Relaxed crystal structures

MgTe2 (Pa-3), relaxed in r2SCAN+rVV10:
{"group": "Pa-3", "cell": {"a": 7.044}, "sites": [["Mg", "4a", 0, 0, 0], ["Te", "8c", 0.3868, 0.3868, 0.3868]]}

CdTe2 (Pa-3), relaxed in r2SCAN:
{"group": "Pa-3", "cell": {"a": 7.224}, "sites": [["Cd", "4a", 0, 0, 0], ["Te", "8c", 0.3899, 0.3899, 0.3899]]}

HgSe2 (Pa-3), relaxed in r2SCAN+rVV10:
{"group": "Pa-3", "cell": {"a": 6.729}, "sites": [["Hg", "4a", 0, 0, 0], ["Se", "8c", 0.3989, 0.3989, 0.3989]]}

ZnTe2 (Pa-3), relaxed in r2SCAN+rVV10:
{"group": "Pa-3", "cell": {"a": 6.836}, "sites": [["Zn", "4a", 0, 0, 0], ["Te", "8c", 0.3837, 0.3837, 0.3837]]}

FeTe2 (Pa-3), relaxed in r2SCAN+rVV10:
{"group": "Pa-3", "cell": {"a": 6.571}, "sites": [["Fe", "4a", 0, 0, 0], ["Te", "8c", 0.3743, 0.3743, 0.3743]]}

PbTe2 (Pa-3), relaxed in r2SCAN+rVV10:
{"group": "Pa-3", "cell": {"a": 7.683}, "sites": [["Pb", "4a", 0, 0, 0], ["Te", "8c", 0.3964, 0.3964, 0.3964]]}

PbSe2 (Pa-3), relaxed in r2SCAN+rVV10:
{"group": "Pa-3", "cell": {"a": 7.179}, "sites": [["Pb", "4a", 0, 0, 0], ["Se", "8c", 0.4048, 0.4048, 0.4048]]}

CaTe2 (Pa-3), relaxed in r2SCAN+rVV10:
{"group": "Pa-3", "cell": {"a": 7.522}, "sites": [["Ca", "4a", 0, 0, 0], ["Te", "8c", 0.3937, 0.3937, 0.3937]]}
